Relaxed structures from a DFT study of N on O's site next to interstitial F in InGaZnO4 (P2/m)

They can include metastable forms and reference structures, such as a clean host or a free molecule. Learned potentials proposed many of the starting structures, and made any amorphous part.

A periodic cell (FGa24In24NO95Zn24, charge -2), relaxed in r2SCAN:
169
Lattice="-9.5138 3.2959 -8.5977 -2.0024 -9.8877 8.5977 -7.7605 6.5918 8.5977" pbc="T T T"
O -11.441 4.944 -5.446
O -8.618 3.323 -5.282
In -10.516 0.001 -4.307
In -7.637 1.656 -4.28
In -10.516 3.289 -4.282
O -6.682 -0.043 -3.351
O -12.411 3.295 -3.307
O -9.538 -1.651 -3.232
O -9.575 1.66 -3.157
Zn -6.717 -0.013 -1.386
Ga -9.55 -1.64 -1.311
Zn -12.433 -0.013 -1.307
Zn -6.717 3.297 -1.28
Zn -12.545 3.384 -1.3
Zn -12.549 6.505 -1.3
Ga -3.812 1.634 -1.22
Ga -9.582 1.662 -1.222
Ga -9.604 4.948 -1.211
Ga -15.276 8.276 -1.189
O -10.466 -3.274 -1.04
O -10.461 -0.013 -1.049
O -4.745 -0.007 -1.023
O -10.511 3.3 -1.028
O -7.726 -1.641 -0.912
O -13.427 1.619 -0.924
O -7.72 1.631 -0.941
N -13.587 4.944 -0.804
O -9.544 -4.917 0.926
O -3.798 -1.659 0.91
O -9.554 1.648 0.905
O -3.792 1.636 0.926
O -9.568 4.945 0.942
O -12.541 -3.304 1.017
O -6.803 -3.285 1.046
O -9.557 -1.64 0.956
O -12.522 -0.033 1.036
O -6.807 0.005 1.046
O -1.023 -0.007 1.03
O -6.808 3.289 1.018
O -15.265 8.326 1.005
O -12.532 3.241 1.128
O -12.536 6.649 1.138
Ga -13.455 -1.657 1.238
Ga -1.945 -1.662 1.226
Ga -7.713 -1.645 1.224
Ga -7.716 1.641 1.237
Ga -13.494 4.943 1.151
Zn -10.567 -6.561 1.337
Ga -7.701 -4.922 1.252
Zn -10.569 -3.278 1.301
Zn -4.844 -3.278 1.327
Zn -10.56 0.004 1.327
Zn -4.83 -0.018 1.283
Ga -13.425 1.619 1.262
Zn -10.591 3.288 1.325
Zn -16.304 6.629 1.26
O -15.346 4.941 1.487
O -7.713 -4.936 3.197
O -13.464 -1.655 3.172
O -7.697 -1.666 3.168
O -1.962 -1.643 3.167
O -13.454 1.611 3.207
O -7.727 1.651 3.187
O -13.321 4.946 3.172
O -7.688 4.963 3.153
O -13.454 8.28 3.224
O -10.629 -3.311 3.287
O -4.87 -3.287 3.312
O -10.62 0.024 3.3
O -4.858 -0.035 3.254
O -16.424 3.186 3.269
O -10.585 3.267 3.305
O -4.859 3.322 3.255
O -10.59 6.618 3.299
O -16.423 6.697 3.278
In -15.368 4.941 3.976
In -3.849 1.642 4.223
In -6.759 -6.584 4.332
In -9.642 -4.943 4.327
In -3.873 -4.942 4.28
In -12.522 -3.296 4.318
In -6.761 -3.288 4.33
In -15.397 -1.659 4.319
In -9.655 -1.67 4.261
In -3.881 -1.644 4.315
In -12.511 -0.004 4.314
In -6.768 -0.007 4.29
In -15.392 1.637 4.304
In -12.501 3.295 4.282
In -6.766 3.302 4.294
In -9.649 4.97 4.271
In -12.51 6.592 4.292
In -9.618 1.65 4.385
O -14.441 3.339 5.235
O -8.666 -6.585 5.342
O -2.895 -6.585 5.317
O -14.417 -3.302 5.291
O -8.669 -3.307 5.322
O -2.898 -3.306 5.306
O -8.7 -0.116 5.276
O -14.42 -0.006 5.32
O -5.696 1.644 5.282
O -8.685 3.419 5.283
O -5.804 -8.244 5.449
O -11.575 -4.937 5.441
O -5.8 -4.948 5.438
O -11.579 -1.654 5.431
O -5.807 -1.637 5.447
O -17.33 1.638 5.441
O -11.575 1.651 5.448
O -11.555 4.952 5.443
F -7.709 1.643 6.562
Ga -5.854 1.644 7.199
Zn -14.484 3.326 7.202
Zn -2.934 -6.596 7.294
Zn -8.704 -3.282 7.303
Zn -14.462 0.011 7.301
Zn -8.674 0.015 7.312
Zn -8.664 3.279 7.313
Zn -8.685 6.57 7.297
Ga -5.804 -4.955 7.38
Ga -11.583 -1.654 7.377
Ga -5.758 -1.691 7.409
Ga -17.317 1.662 7.372
Ga -11.635 1.654 7.386
Ga -11.567 4.933 7.367
O -6.729 -6.602 7.579
O -12.515 -3.29 7.572
O -6.721 -3.319 7.56
O -18.227 0.021 7.583
O -12.502 -0.007 7.58
O -12.531 3.307 7.564
O -3.959 -8.249 7.679
O -3.954 -4.953 7.672
O -9.744 -4.936 7.685
O -15.44 -1.625 7.686
O -9.732 -1.643 7.677
O -6.629 -0.098 7.742
O -15.468 1.675 7.662
O -6.628 3.387 7.745
O -9.718 4.939 7.688
O -9.846 1.653 7.757
O -5.787 -4.961 9.514
O -11.558 -1.646 9.529
O -8.787 -3.291 9.615
O -5.744 -1.744 9.586
O -8.808 0.002 9.626
O -11.625 1.657 9.603
O -8.804 3.29 9.633
O -14.548 0.037 9.653
Ga -3.939 -8.25 9.811
Ga -9.718 -4.934 9.82
Ga -9.707 -1.639 9.827
Ga -9.747 1.648 9.8
Zn -6.825 -6.598 9.89
Zn -12.598 -3.287 9.902
Zn -6.818 -3.326 9.937
Ga -15.438 -1.621 9.871
Zn -12.584 -0.01 9.929
Zn -6.789 -0.044 9.851
O -9.716 -1.659 11.772
O -9.721 1.643 11.761
O -6.866 -3.324 11.91
O -12.622 -0.009 11.913
In -8.759 -3.3 12.916
In -11.63 -1.642 12.915
In -8.758 -0.004 12.888
O -10.652 -3.279 13.921
O -7.812 -4.958 14.047
